Relaxed surfaces of YRuO3 (Pnma)

Miller indices refer to the conventional cell with roughly a = 5.8 Å, b = 7.5 Å, c = 5.1 Å. A slab's termination, or an adsorbate's site, needn't be the most stable one. Unless it was free, the lattice is the bulk crystal's, which may come from another functional.

A (121) slab (36 O, 12 Ru and 12 Y atoms, net moment 2 μB), relaxed in r2SCAN:
60
Lattice="7.8407 0 0 -1.0295 10.804 0 0 0 23.0164" pbc="T T F"
O 3.988 1.636 6.545
O 6.882 9.1 6.47
O 0.011 3.307 6.669
O 4.162 6.908 6.746
O 2.1 5.058 6.972
Y 2.147 2.735 7.231
Y 5.89 2.705 7.422
Ru -0.471 10.579 7.406
Ru 4.447 0.003 7.534
O 6.456 0.57 7.556
Ru 0.224 5.071 7.572
Ru 4.011 5.21 7.593
O 1.548 9.988 7.709
Y 2.306 7.844 7.814
Y 5.943 7.71 7.885
O 6.032 5.113 8.087
O 0.283 6.998 8.357
O 4.201 9.045 8.526
O 1.199 1.321 8.648
O 3.763 3.487 8.608
O 3.137 6.32 9.216
O 0.794 4.154 9.266
O -0.751 9.436 9.329
O 4.243 0.602 9.431
O 6.367 2.53 9.596
Y 6.408 0.015 9.84
Y 1.196 10.646 10.1
O 5.852 7.089 10.239
Ru 0.51 2.418 10.257
Ru 4.43 2.418 10.257
Ru -0.005 7.82 10.258
Ru 3.915 7.82 10.257
O 1.978 8.551 10.276
Y 6.635 4.994 10.415
Y 2.452 4.822 10.675
O 2.494 2.306 10.919
O 4.617 4.234 11.084
O 0.226 0.682 11.248
O 0.741 6.205 11.186
O 4.694 9.321 11.299
O 5.097 1.349 11.907
O -0.179 3.515 11.866
O 3.63 6.595 11.989
O -0.293 8.642 12.158
O 1.799 10.527 12.428
Y 1.887 7.93 12.63
Y 5.524 7.796 12.7
O 6.282 5.652 12.806
Ru 3.819 10.43 12.922
Ru -0.234 10.57 12.943
O 2.405 4.266 12.959
Ru 4.413 4.833 12.981
Y 2.971 2.131 13.093
Ru 0.461 5.061 13.109
Y 6.713 2.102 13.284
O 5.73 10.584 13.543
O 1.008 1.529 13.846
O 3.668 8.732 13.769
O 4.872 3.2 13.97
O 0.948 6.541 14.045

A (121) slab with H2O added as an adsorbate (2 H, 37 O, 12 Ru and 12 Y atoms, net moment 4 μB), relaxed in r2SCAN with the first 19 atoms held:
63
Lattice="7.8407 0 0 -1.0295 10.804 0 0 0 23.0164" pbc="T T F"
O 3.988 1.636 6.545
O 6.882 9.1 6.47
O 0.011 3.307 6.669
O 4.162 6.908 6.746
O 2.1 5.058 6.972
Y 2.147 2.735 7.231
Y 5.89 2.705 7.422
Ru -0.471 10.579 7.406
Ru 4.447 0.003 7.534
O 6.456 0.57 7.556
Ru 0.224 5.071 7.572
Ru 4.011 5.21 7.593
O 1.548 9.988 7.709
Y 2.306 7.844 7.814
Y 5.943 7.71 7.885
O 6.032 5.113 8.087
O 0.283 6.998 8.357
O 4.201 9.045 8.526
O 3.763 3.487 8.608
O 1.188 1.326 8.638
O 3.142 6.321 9.211
O 0.805 4.192 9.266
O -0.747 9.425 9.338
O 4.241 0.581 9.425
O 6.368 2.557 9.585
Y 6.403 -0.001 9.862
Y 1.178 10.657 10.115
Ru 0.503 2.441 10.218
Ru 4.433 2.395 10.237
O 5.856 7.071 10.254
Ru -0.003 7.808 10.262
Ru 3.925 7.816 10.262
O 1.978 8.548 10.259
Y 6.618 4.977 10.424
Y 2.472 4.815 10.656
O 2.496 2.274 10.889
O 4.634 4.196 11.111
O 0.212 0.742 11.208
O 0.746 6.2 11.204
O 4.72 9.284 11.327
O 5.103 1.282 11.869
O -0.16 3.514 11.871
O 3.612 6.586 11.98
O -0.314 8.608 12.249
O 1.812 10.468 12.427
Y 1.884 7.941 12.613
Y 5.49 7.751 12.762
O 2.439 4.217 12.924
O 6.315 5.635 12.889
Ru 3.825 10.384 12.939
Y 3.057 2.096 13.048
Ru 4.401 4.865 12.996
Ru 0.505 5.037 13.1
Ru -0.186 10.473 13.071
Y 6.714 2.03 13.232
O 5.723 10.555 13.588
O 1.081 1.413 13.85
O 3.65 8.696 13.803
O 4.904 3.105 13.946
O 1.212 6.428 14.092
H 2.9 5.928 14.781
O 3.859 5.699 14.889
H 3.915 4.954 15.501

A (121) slab with H2O added as an adsorbate (2 H, 37 O, 12 Ru and 12 Y atoms, net moment 2 μB), relaxed in r2SCAN with the first 19 atoms held:
63
Lattice="7.8407 0 0 -1.0295 10.804 0 0 0 23.0164" pbc="T T F"
O 3.988 1.636 6.545
O 6.882 9.1 6.47
O 0.011 3.307 6.669
O 4.162 6.908 6.746
O 2.1 5.058 6.972
Y 2.147 2.735 7.231
Y 5.89 2.705 7.422
Ru -0.471 10.579 7.406
Ru 4.447 0.003 7.534
O 6.456 0.57 7.556
Ru 0.224 5.071 7.572
Ru 4.011 5.21 7.593
O 1.548 9.988 7.709
Y 2.306 7.844 7.814
Y 5.943 7.71 7.885
O 6.032 5.113 8.087
O 0.283 6.998 8.357
O 4.201 9.045 8.526
O 3.763 3.487 8.608
O 1.195 1.324 8.647
O 3.148 6.326 9.213
O 0.786 4.156 9.269
O -0.754 9.426 9.332
O 4.247 0.583 9.433
O 6.368 2.53 9.597
Y 6.407 0.006 9.846
Y 1.193 10.648 10.093
Ru 4.432 2.404 10.245
Ru 0.509 2.415 10.262
O 5.852 7.076 10.263
Ru -0.013 7.813 10.269
Ru 3.923 7.824 10.263
O 1.976 8.547 10.261
Y 6.617 4.975 10.415
Y 2.468 4.814 10.643
O 2.497 2.29 10.904
O 4.632 4.204 11.113
O 0.232 0.675 11.244
O 0.739 6.198 11.196
O 4.706 9.311 11.315
O 5.103 1.329 11.888
O -0.184 3.532 11.879
O 3.604 6.605 11.978
O -0.316 8.621 12.198
O 1.783 10.511 12.419
Y 1.876 7.964 12.598
Y 5.494 7.774 12.737
O 2.415 4.255 12.91
O 6.3 5.653 12.9
Ru 3.814 10.431 12.923
Ru 4.378 4.892 12.999
Ru -0.254 10.579 12.951
Y 2.986 2.122 13.078
Ru 0.491 5.062 13.098
Y 6.67 2.126 13.288
O 5.717 10.605 13.559
O 1.002 1.536 13.836
O 3.645 8.739 13.778
O 4.834 3.146 13.995
O 1.197 6.46 14.084
H 2.854 5.968 14.739
O 3.815 5.736 14.87
H 3.853 4.979 15.472

A (121) slab with H2O added as an adsorbate (2 H, 37 O, 12 Ru and 12 Y atoms, net moment 2 μB), relaxed in r2SCAN with the first 19 atoms held:
63
Lattice="7.8407 0 0 -1.0295 10.804 0 0 0 23.0164" pbc="T T F"
O 3.988 1.636 6.545
O 6.882 9.1 6.47
O 0.011 3.307 6.669
O 4.162 6.908 6.746
O 2.1 5.058 6.972
Y 2.147 2.735 7.231
Y 5.89 2.705 7.422
Ru -0.471 10.579 7.406
Ru 4.447 0.003 7.534
O 6.456 0.57 7.556
Ru 0.224 5.071 7.572
Ru 4.011 5.21 7.593
O 1.548 9.988 7.709
Y 2.306 7.844 7.814
Y 5.943 7.71 7.885
O 6.032 5.113 8.087
O 0.283 6.998 8.357
O 4.201 9.045 8.526
O 3.763 3.487 8.608
O 1.193 1.316 8.646
O 0.84 4.156 9.242
O 3.143 6.295 9.213
O -0.748 9.422 9.348
O 4.238 0.609 9.421
O 6.376 2.553 9.586
Y 6.404 0.004 9.846
Y 1.19 10.639 10.115
Ru 0.515 2.428 10.228
Ru 0.019 7.788 10.246
Ru 3.93 7.781 10.241
O 1.992 8.523 10.222
Ru 4.437 2.407 10.265
O 5.865 7.078 10.299
Y 6.676 4.971 10.394
Y 2.463 4.778 10.687
O 2.502 2.269 10.934
O 4.66 4.209 11.107
O 0.198 0.728 11.242
O 0.751 6.153 11.163
O 4.589 9.345 11.325
O 5.143 1.353 11.904
O -0.137 3.505 11.882
O 3.619 6.555 11.944
O -0.224 8.562 12.145
O 1.871 10.46 12.383
Y 1.958 7.928 12.632
Y 5.576 7.834 12.721
Ru 4.477 4.936 12.934
Ru 3.912 10.348 12.924
O 2.515 4.23 13.018
O 6.338 5.694 12.968
Y 6.929 1.802 13.128
Y 3.106 2.04 13.127
Ru 0.511 5.037 13.126
Ru -0.062 10.376 13.079
O 5.883 10.24 13.546
O 3.732 8.617 13.801
O 1.165 1.37 13.884
O 5.188 3.236 13.956
O 1.05 6.504 14.04
O 4.385 0.697 14.542
H 5.15 3.384 14.906
H 4.094 0.069 15.21

A (121) slab (36 O, 12 Ru and 12 Y atoms), relaxed in r2SCAN with the first 19 atoms held:
60
Lattice="7.8407 0 0 -1.0295 10.804 0 0 0 23.0164" pbc="T T F"
O 3.988 1.636 6.545
O 6.882 9.1 6.47
O 0.011 3.307 6.669
O 4.162 6.908 6.746
O 2.1 5.058 6.972
Y 2.147 2.735 7.231
Y 5.89 2.705 7.422
Ru -0.471 10.579 7.406
Ru 4.447 0.003 7.534
O 6.456 0.57 7.556
Ru 0.224 5.071 7.572
Ru 4.011 5.21 7.593
O 1.548 9.988 7.709
Y 2.306 7.844 7.814
Y 5.943 7.71 7.885
O 6.032 5.113 8.087
O 0.283 6.998 8.357
O 4.201 9.045 8.526
O 3.763 3.487 8.608
O 1.203 1.316 8.638
O 3.182 6.348 9.222
O 0.842 4.19 9.251
O -0.739 9.432 9.349
O 4.262 0.562 9.428
O 6.398 2.544 9.563
Y 6.426 0.04 9.869
Y 1.202 10.644 10.115
Ru 0.537 2.447 10.207
Ru 4.454 2.4 10.198
O 1.999 8.536 10.233
O 5.874 7.122 10.319
Ru 0.027 7.811 10.257
Ru 3.94 7.827 10.292
Y 6.644 4.991 10.435
Y 2.511 4.803 10.663
O 2.528 2.285 10.883
O 4.678 4.188 11.018
O 0.238 0.756 11.228
O 0.799 6.21 11.193
O 4.646 9.385 11.352
O 5.174 1.325 11.854
O -0.1 3.522 11.851
O 3.685 6.541 12.012
O -0.245 8.627 12.213
O 1.902 10.438 12.419
Y 1.953 7.918 12.646
O 6.342 5.654 12.844
Y 5.579 7.763 12.751
Y 3.154 2.073 13.005
O 2.477 4.233 12.982
Ru 3.931 10.322 12.992
Ru 4.428 4.883 13.097
Ru 0.521 5.054 13.108
Ru -0.095 10.451 13.067
Y 6.814 1.993 13.163
O 5.804 10.515 13.611
O 1.177 1.392 13.818
O 3.735 8.625 13.848
O 5.013 3.223 13.891
O 1.035 6.515 14.05

A (121) slab with NH3 added as an adsorbate (3 H, 1 N, 36 O, 12 Ru and 12 Y atoms, net moment 4 μB), relaxed in r2SCAN with the first 19 atoms held:
64
Lattice="7.8407 0 0 -1.0295 10.804 0 0 0 23.0164" pbc="T T F"
O 3.988 1.636 6.545
O 6.882 9.1 6.47
O 0.011 3.307 6.669
O 4.162 6.908 6.746
O 2.1 5.058 6.972
Y 2.147 2.735 7.231
Y 5.89 2.705 7.422
Ru -0.471 10.579 7.406
Ru 4.447 0.003 7.534
O 6.456 0.57 7.556
Ru 0.224 5.071 7.572
Ru 4.011 5.21 7.593
O 1.548 9.988 7.709
Y 2.306 7.844 7.814
Y 5.943 7.71 7.885
O 6.032 5.113 8.087
O 0.283 6.998 8.357
O 4.201 9.045 8.526
O 3.763 3.487 8.608
O 1.191 1.324 8.64
O 3.139 6.319 9.213
O 0.812 4.193 9.264
O -0.745 9.429 9.339
O 4.237 0.578 9.428
O 6.367 2.552 9.584
Y 6.407 0.011 9.856
Y 1.177 10.654 10.12
Ru 0.506 2.445 10.215
Ru 4.428 2.395 10.235
O 5.858 7.076 10.26
Ru 0.005 7.808 10.256
Ru 3.918 7.816 10.257
O 1.979 8.548 10.265
Y 6.606 4.969 10.429
Y 2.479 4.816 10.676
O 2.493 2.285 10.893
O 4.629 4.188 11.116
O 0.209 0.751 11.215
O 0.747 6.202 11.206
O 4.705 9.302 11.307
O 5.098 1.281 11.88
O -0.152 3.515 11.866
O 3.611 6.583 11.984
O -0.286 8.632 12.225
O 1.831 10.468 12.444
Y 1.904 7.934 12.629
Y 5.525 7.766 12.691
O 6.306 5.644 12.87
Y 3.06 2.108 13.045
O 2.429 4.238 12.963
Ru 4.399 4.878 13.046
Ru 3.841 10.378 12.952
Ru 0.479 5.05 13.106
Ru -0.165 10.478 13.072
Y 6.727 2.027 13.214
O 5.742 10.552 13.579
O 3.7 8.668 13.814
O 1.091 1.417 13.854
O 4.919 3.117 13.947
O 1.072 6.486 14.082
N 3.929 5.585 14.99
H 2.925 5.785 14.982
H 4.389 6.398 15.385
H 4.115 4.79 15.599

A (121) slab with NH3 added as an adsorbate (3 H, 1 N, 36 O, 12 Ru and 12 Y atoms, net moment 2 μB), relaxed in r2SCAN with the first 19 atoms held:
64
Lattice="7.8407 0 0 -1.0295 10.804 0 0 0 23.0164" pbc="T T F"
O 3.988 1.636 6.545
O 6.882 9.1 6.47
O 0.011 3.307 6.669
O 4.162 6.908 6.746
O 2.1 5.058 6.972
Y 2.147 2.735 7.231
Y 5.89 2.705 7.422
Ru -0.471 10.579 7.406
Ru 4.447 0.003 7.534
O 6.456 0.57 7.556
Ru 0.224 5.071 7.572
Ru 4.011 5.21 7.593
O 1.548 9.988 7.709
Y 2.306 7.844 7.814
Y 5.943 7.71 7.885
O 6.032 5.113 8.087
O 0.283 6.998 8.357
O 4.201 9.045 8.526
O 3.763 3.487 8.608
O 1.19 1.32 8.655
O 3.137 6.313 9.214
O 0.82 4.153 9.26
O -0.75 9.442 9.337
O 4.245 0.595 9.429
O 6.375 2.541 9.595
Y 6.419 0.025 9.866
Y 1.184 10.655 10.115
O 5.854 7.088 10.235
Ru -0.002 7.817 10.246
Ru 3.917 7.814 10.246
Ru 0.515 2.427 10.252
Ru 4.439 2.409 10.252
O 1.98 8.552 10.25
Y 6.65 4.994 10.411
Y 2.468 4.808 10.68
O 2.503 2.299 10.917
O 4.635 4.225 11.08
O 0.76 6.202 11.176
O 0.217 0.706 11.302
O 4.682 9.314 11.299
O 5.111 1.312 11.89
O -0.138 3.538 11.872
O 3.647 6.58 11.982
O -0.287 8.602 12.139
O 1.821 10.502 12.417
Y 1.903 7.915 12.576
Y 5.523 7.793 12.68
O 6.304 5.657 12.796
Ru 3.832 10.412 12.94
O 2.424 4.266 12.98
Ru 4.445 4.814 12.983
Ru -0.174 10.482 13.011
Y 2.986 2.12 13.08
Ru 0.472 5.081 13.119
Y 6.796 2.025 13.22
O 5.746 10.53 13.578
O 3.646 8.712 13.792
O 1.062 1.497 13.891
O 4.934 3.179 13.932
O 0.926 6.59 14.065
H 0.327 8.511 14.894
N 0.33 9.538 14.863
H 1.243 9.836 15.202
H -0.363 9.883 15.522

A (121) slab with NH3 added as an adsorbate (3 H, 1 N, 36 O, 12 Ru and 12 Y atoms, net moment 2 μB), relaxed in r2SCAN with the first 19 atoms held:
64
Lattice="7.8407 0 0 -1.0295 10.804 0 0 0 23.0164" pbc="T T F"
O 3.988 1.636 6.545
O 6.882 9.1 6.47
O 0.011 3.307 6.669
O 4.162 6.908 6.746
O 2.1 5.058 6.972
Y 2.147 2.735 7.231
Y 5.89 2.705 7.422
Ru -0.471 10.579 7.406
Ru 4.447 0.003 7.534
O 6.456 0.57 7.556
Ru 0.224 5.071 7.572
Ru 4.011 5.21 7.593
O 1.548 9.988 7.709
Y 2.306 7.844 7.814
Y 5.943 7.71 7.885
O 6.032 5.113 8.087
O 0.283 6.998 8.357
O 4.201 9.045 8.526
O 3.763 3.487 8.608
O 1.196 1.324 8.649
O 3.143 6.322 9.214
O 0.793 4.162 9.268
O -0.754 9.43 9.329
O 4.244 0.586 9.433
O 6.367 2.532 9.596
Y 6.41 0.017 9.841
Y 1.192 10.648 10.098
Ru 4.429 2.407 10.245
Ru 0.512 2.425 10.258
O 5.852 7.083 10.266
Ru -0.006 7.815 10.261
Ru 3.915 7.823 10.256
O 1.975 8.549 10.263
Y 6.605 4.972 10.423
Y 2.473 4.821 10.669
O 2.495 2.305 10.911
O 4.627 4.202 11.122
O 0.231 0.684 11.245
O 0.74 6.204 11.198
O 4.684 9.328 11.297
O 5.099 1.329 11.897
O -0.175 3.538 11.877
O 3.601 6.605 11.985
O -0.292 8.647 12.17
O 1.801 10.515 12.431
Y 1.887 7.962 12.611
Y 5.526 7.791 12.67
O 6.293 5.67 12.887
Ru 3.828 10.429 12.937
O 2.405 4.28 12.953
Ru -0.231 10.587 12.954
Y 3 2.144 13.079
Ru 4.378 4.912 13.05
Ru 0.466 5.081 13.107
Y 6.688 2.123 13.272
O 5.736 10.601 13.553
O 1.021 1.54 13.844
O 3.686 8.717 13.791
O 4.863 3.158 13.991
O 1.061 6.526 14.076
H 2.852 5.843 14.924
N 3.86 5.655 14.969
H 4.298 6.486 15.355
H 4.041 4.876 15.6

A (121) slab with NH3 added as an adsorbate (3 H, 1 N, 36 O, 12 Ru and 12 Y atoms, net moment 2 μB), relaxed in r2SCAN with the first 19 atoms held:
64
Lattice="7.8407 0 0 -1.0295 10.804 0 0 0 23.0164" pbc="T T F"
O 3.988 1.636 6.545
O 6.882 9.1 6.47
O 0.011 3.307 6.669
O 4.162 6.908 6.746
O 2.1 5.058 6.972
Y 2.147 2.735 7.231
Y 5.89 2.705 7.422
Ru -0.471 10.579 7.406
Ru 4.447 0.003 7.534
O 6.456 0.57 7.556
Ru 0.224 5.071 7.572
Ru 4.011 5.21 7.593
O 1.548 9.988 7.709
Y 2.306 7.844 7.814
Y 5.943 7.71 7.885
O 6.032 5.113 8.087
O 0.283 6.998 8.357
O 4.201 9.045 8.526
O 3.763 3.487 8.608
O 1.201 1.321 8.642
O 3.161 6.342 9.224
O 0.803 4.161 9.258
O -0.764 9.426 9.336
O 4.233 0.586 9.437
O 6.359 2.525 9.587
Y 5.359 10.792 9.863
Y 1.177 10.645 10.087
Ru 0.507 2.431 10.235
Ru 4.424 2.411 10.236
O 5.855 7.079 10.223
Ru -0.02 7.817 10.273
Ru 3.947 7.842 10.286
O 1.981 8.558 10.274
Y 6.601 4.98 10.411
Y 2.477 4.844 10.666
O 2.485 2.377 10.914
O 4.607 4.208 11.112
O 0.214 0.693 11.244
O 0.758 6.205 11.201
O 4.705 9.304 11.376
O -0.196 3.504 11.833
O 5.098 1.355 11.884
O 3.65 6.643 12.004
O -0.342 8.615 12.197
O 1.764 10.565 12.376
Y 1.846 7.977 12.57
O 6.383 5.611 12.864
Y 5.446 7.815 12.931
Ru 3.772 10.474 12.92
O 2.342 4.381 13.024
Ru -0.259 10.564 12.95
Y 2.965 2.2 13.065
Ru 0.421 5.032 13.097
Ru 4.435 4.971 13.055
Y 6.738 2.112 13.249
O 5.705 10.562 13.577
O 1.022 1.538 13.831
O 3.504 8.829 13.811
O 4.899 3.247 13.885
O 0.937 6.687 14.206
N 4.552 6.225 14.647
H 1.083 6.512 15.138
H 3.696 6.417 15.155
H 5.217 5.827 15.303

A (121) slab with NH3 added as an adsorbate (3 H, 1 N, 36 O, 12 Ru and 12 Y atoms, net moment 4 μB), relaxed in r2SCAN with the first 19 atoms held:
64
Lattice="7.8407 0 0 -1.0295 10.804 0 0 0 23.0164" pbc="T T F"
O 3.988 1.636 6.545
O 6.882 9.1 6.47
O 0.011 3.307 6.669
O 4.162 6.908 6.746
O 2.1 5.058 6.972
Y 2.147 2.735 7.231
Y 5.89 2.705 7.422
Ru -0.471 10.579 7.406
Ru 4.447 0.003 7.534
O 6.456 0.57 7.556
Ru 0.224 5.071 7.572
Ru 4.011 5.21 7.593
O 1.548 9.988 7.709
Y 2.306 7.844 7.814
Y 5.943 7.71 7.885
O 6.032 5.113 8.087
O 0.283 6.998 8.357
O 4.201 9.045 8.526
O 3.763 3.487 8.608
O 1.191 1.324 8.64
O 3.139 6.318 9.211
O 0.811 4.19 9.263
O -0.746 9.427 9.338
O 4.238 0.576 9.429
O 6.367 2.552 9.584
Y 6.407 0.009 9.858
Y 1.177 10.651 10.118
Ru 0.507 2.442 10.215
Ru 4.43 2.392 10.236
O 5.859 7.073 10.265
Ru 0.004 7.806 10.255
Ru 3.919 7.814 10.256
O 1.979 8.545 10.262
Y 6.606 4.966 10.428
Y 2.478 4.814 10.672
O 2.495 2.281 10.894
O 4.63 4.185 11.119
O 0.214 0.746 11.212
O 0.745 6.199 11.205
O 4.703 9.298 11.309
O 5.103 1.274 11.879
O -0.152 3.511 11.866
O 3.608 6.579 11.98
O -0.288 8.629 12.224
O 1.833 10.462 12.44
Y 1.901 7.931 12.626
Y 5.524 7.755 12.688
O 6.309 5.639 12.878
Y 3.064 2.103 13.047
O 2.426 4.232 12.957
Ru 4.396 4.878 13.044
Ru 3.845 10.374 12.955
Ru 0.483 5.043 13.104
Ru -0.163 10.474 13.073
Y 6.727 2.027 13.219
O 5.743 10.554 13.583
O 3.7 8.662 13.812
O 1.094 1.411 13.856
O 4.918 3.108 13.943
O 1.087 6.474 14.082
H 2.865 5.774 14.922
N 3.879 5.62 14.966
H 4.281 6.48 15.329
H 4.083 4.87 15.621

A (121) slab with NH3 added as an adsorbate (3 H, 1 N, 36 O, 12 Ru and 12 Y atoms, net moment 4 μB), relaxed in r2SCAN with the first 19 atoms held:
64
Lattice="7.8407 0 0 -1.0295 10.804 0 0 0 23.0164" pbc="T T F"
O 3.988 1.636 6.545
O 6.882 9.1 6.47
O 0.011 3.307 6.669
O 4.162 6.908 6.746
O 2.1 5.058 6.972
Y 2.147 2.735 7.231
Y 5.89 2.705 7.422
Ru -0.471 10.579 7.406
Ru 4.447 0.003 7.534
O 6.456 0.57 7.556
Ru 0.224 5.071 7.572
Ru 4.011 5.21 7.593
O 1.548 9.988 7.709
Y 2.306 7.844 7.814
Y 5.943 7.71 7.885
O 6.032 5.113 8.087
O 0.283 6.998 8.357
O 4.201 9.045 8.526
O 3.763 3.487 8.608
O 1.195 1.322 8.632
O 3.161 6.34 9.223
O 0.82 4.192 9.257
O -0.755 9.424 9.344
O 4.228 0.577 9.432
O 6.358 2.547 9.576
Y 5.355 10.781 9.879
Y 1.163 10.651 10.106
Ru 0.5 2.448 10.194
Ru 4.424 2.397 10.227
O 5.865 7.07 10.211
Ru -0.01 7.809 10.267
Ru 3.954 7.832 10.29
O 1.985 8.554 10.277
Y 6.603 4.976 10.416
Y 2.484 4.838 10.668
O 2.484 2.346 10.898
O 4.611 4.195 11.104
O 0.193 0.754 11.208
O 0.768 6.202 11.212
O 4.725 9.274 11.392
O -0.179 3.478 11.826
O 5.094 1.304 11.871
O 3.665 6.622 12.012
O -0.343 8.598 12.251
O 1.79 10.512 12.39
Y 1.856 7.951 12.581
O 6.4 5.592 12.864
Ru 3.786 10.422 12.938
Y 3.024 2.167 13.034
O 2.359 4.333 13.021
Ru 4.457 4.936 13.05
Y 5.446 7.786 12.971
Ru 0.435 4.996 13.097
Ru -0.192 10.458 13.064
Y 6.776 2.014 13.194
O 5.713 10.51 13.61
O 1.093 1.409 13.844
O 4.954 3.202 13.838
O 3.515 8.785 13.836
O 0.969 6.637 14.205
N 4.564 6.168 14.66
H 3.702 6.343 15.164
H 1.026 6.506 15.152
H 5.221 5.755 15.315

A (121) slab (36 O, 12 Ru and 12 Y atoms, net moment 4 μB), relaxed in r2SCAN with the first 19 atoms held:
60
Lattice="7.8407 0 0 -1.0295 10.804 0 0 0 23.0164" pbc="T T F"
O 3.988 1.636 6.545
O 6.882 9.1 6.47
O 0.011 3.307 6.669
O 4.162 6.908 6.746
O 2.1 5.058 6.972
Y 2.147 2.735 7.231
Y 5.89 2.705 7.422
Ru -0.471 10.579 7.406
Ru 4.447 0.003 7.534
O 6.456 0.57 7.556
Ru 0.224 5.071 7.572
Ru 4.011 5.21 7.593
O 1.548 9.988 7.709
Y 2.306 7.844 7.814
Y 5.943 7.71 7.885
O 6.032 5.113 8.087
O 0.283 6.998 8.357
O 4.201 9.045 8.526
O 3.763 3.487 8.608
O 1.193 1.321 8.638
O 3.134 6.315 9.214
O 0.815 4.184 9.26
O -0.743 9.433 9.339
O 4.234 0.591 9.425
O 6.366 2.551 9.583
Y 6.403 0.005 9.857
Y 1.177 10.649 10.12
Ru 0.503 2.437 10.212
Ru 4.43 2.402 10.245
O 5.86 7.079 10.235
Ru 0.006 7.811 10.252
Ru 3.92 7.81 10.258
O 1.982 8.546 10.275
Y 6.639 4.991 10.421
Y 2.462 4.815 10.683
O 2.492 2.278 10.901
O 4.624 4.215 11.078
O 0.201 0.747 11.217
O 0.751 6.2 11.194
O 4.713 9.289 11.313
O 5.098 1.29 11.881
O -0.156 3.492 11.855
O 3.643 6.569 11.991
O -0.288 8.62 12.211
O 1.829 10.474 12.437
Y 1.903 7.896 12.645
Y 5.52 7.766 12.729
O 6.299 5.627 12.804
Ru 3.833 10.376 12.94
O 2.429 4.215 12.966
Ru 4.438 4.797 12.977
Y 3.033 2.091 13.058
Ru 0.477 5.025 13.107
Ru -0.163 10.45 13.066
Y 6.756 1.992 13.214
O 5.741 10.517 13.567
O 3.677 8.681 13.795
O 1.082 1.393 13.856
O 4.936 3.144 13.915
O 0.979 6.49 14.053

A (201) slab (60 O, 20 Ru and 20 Y atoms, net moment 2 μB), relaxed in r2SCAN with the first 36 atoms held:
100
Lattice="7.5039 0 0 0 11.8989 0 0 0 27.8009" pbc="T T F"
O 4.189 11.468 11.655
O 7.067 11.468 11.655
O 4.189 6.17 12.027
O 7.067 6.17 12.027
Y 1.876 7.423 12.017
O 5.628 1.976 12.159
Y 5.628 4.191 12.468
O 5.628 9 12.772
Ru 0 9.759 12.8
Ru 3.752 9.759 12.8
O 1.876 10.519 12.828
Y 1.876 3.428 13.132
O 1.876 5.643 13.441
Y 5.628 0.196 13.583
O 0.437 1.449 13.573
O 3.315 1.449 13.573
O 0.437 8.051 13.945
O 3.315 8.051 13.945
Ru 0 6.054 14.081
Ru 3.752 6.054 14.081
O 4.189 4.057 14.216
O 7.067 4.057 14.216
Y 1.876 0.013 14.578
O 4.189 10.659 14.588
O 7.067 10.659 14.588
O 5.628 6.465 14.72
Y 5.628 8.679 15.029
O 5.628 1.589 15.333
Ru 0 2.349 15.361
Ru 3.752 2.349 15.361
O 1.876 3.108 15.389
Y 1.876 7.917 15.693
O 1.876 10.132 16.002
Y 5.628 4.684 16.144
O 0.437 5.937 16.134
O 3.315 5.937 16.134
O 5.602 0.452 7.37
Ru 0.031 0.617 7.49
Ru 3.717 0.667 7.621
O 1.881 1.21 7.625
Y 1.766 6.121 8.248
O 1.796 8.378 8.158
O 0.32 4.234 8.384
O 3.248 4.351 8.475
Y 5.729 3.063 8.584
Ru 0.013 8.841 8.808
Ru 3.697 8.817 8.823
O 0.246 10.838 8.887
O 3.499 10.792 8.88
O 3.995 6.929 9.11
O 7.151 6.862 9.159
Y 1.84 2.806 9.329
O 5.652 9.268 9.42
O 7.044 1.632 9.522
O 4.189 1.699 9.484
Y 5.646 11.505 9.832
O 5.59 4.458 10.193
Ru 7.489 5.189 10.232
Ru 3.734 5.21 10.257
O 1.872 5.937 10.371
Y 1.861 10.773 10.498
O 1.873 1.107 10.867
Y 5.627 7.586 10.969
O 0.444 8.858 11.054
O 3.331 8.856 11.058
O 0.424 3.531 11.353
O 3.315 3.533 11.399
Ru 0.001 1.547 11.534
Ru 3.746 1.542 11.508
O 3.272 0.641 16.529
O 0.49 0.652 16.516
Ru 3.745 10.587 16.647
Ru 0.022 10.583 16.656
O 4.187 8.617 16.841
O 7.04 8.596 16.793
O 4.147 3.277 17.096
O 7.043 3.26 17.1
Y 1.897 4.521 17.188
O 5.637 11.026 17.312
Y 5.615 1.324 17.7
O 5.659 6.17 17.791
Ru 0.007 6.891 17.898
Ru 3.789 6.928 17.912
O 1.874 7.619 17.93
Y 1.839 0.571 18.387
O 1.848 2.862 18.72
Y 5.669 9.272 18.709
O 0.457 10.472 18.723
O 3.307 10.541 18.69
O 0.337 5.209 19.017
O 3.479 5.251 19.052
O 3.962 1.405 19.286
O 7.25 1.4 19.259
Ru 3.818 3.269 19.301
Ru 7.491 3.292 19.335
Y 1.961 9.066 19.435
O 7.06 7.785 19.693
O 4.161 7.906 19.754
Y 5.57 6.01 19.918
O 5.681 3.761 19.974
